Relaxed crystal structures

CuBe2GaS4 (I-4), relaxed in r2SCAN:
{"group": "I-4", "cell": {"a": 5.086, "c": 10.104}, "sites": [["Be", "2a", 0, 0, 0], ["Ga", "2b", 0, 0, 0.5], ["Be", "2c", 0, 0.5, 0.25], ["Cu", "2d", 0, 0.5, 0.75], ["S", "8g", 0.2222, 0.2499, 0.1262]]}

LiBe2GaS4 (I-4), relaxed in r2SCAN:
{"group": "I-4", "cell": {"a": 5.138, "c": 10.125}, "sites": [["Be", "2a", 0, 0, 0], ["Ga", "2b", 0, 0, 0.5], ["Be", "2c", 0, 0.5, 0.25], ["Li", "2d", 0, 0.5, 0.75], ["S", "8g", 0.2188, 0.2547, 0.1243]]}

CuBe2GaS4 (I-42m), relaxed in r2SCAN:
{"group": "I-42m", "cell": {"a": 5.076, "c": 10.202}, "sites": [["Cu", "2a", 0, 0, 0], ["Ga", "2b", 0, 0, 0.5], ["Be", "4d", 0, 0.5, 0.25], ["S", "8i", 0.2495, 0.2495, 0.1363]]}

LiBe2GaS4 (I-42m), relaxed in r2SCAN:
{"group": "I-42m", "cell": {"a": 5.108, "c": 10.294}, "sites": [["Li", "2a", 0, 0, 0], ["Ga", "2b", 0, 0, 0.5], ["Be", "4d", 0, 0.5, 0.25], ["S", "8i", 0.2537, 0.2537, 0.1378]]}

LiBe3GaS5 (P1), relaxed in r2SCAN:
{"group": "P1", "cell": {"a": 5.095, "b": 6.231, "c": 6.181, "alpha": 80, "beta": 65.72, "gamma": 65.69}, "sites": [["Ga", "1a", 0, 0, 0], ["Li", "1a", 0.6095, 0.2096, 0.5913], ["Be", "1a", 0.1922, 0.4066, 0.2009], ["Be", "1a", 0.8124, 0.6018, 0.7902], ["Be", "1a", 0.4219, 0.7899, 0.3962], ["S", "1a", 0.1295, 0.3216, 0.9121], ["S", "1a", 0.7731, 0.5243, 0.4909], ["S", "1a", 0.3769, 0.6852, 0.099], ["S", "1a", 0.9848, 0.8754, 0.6836], ["S", "1a", 0.5184, 0.0998, 0.2922]]}
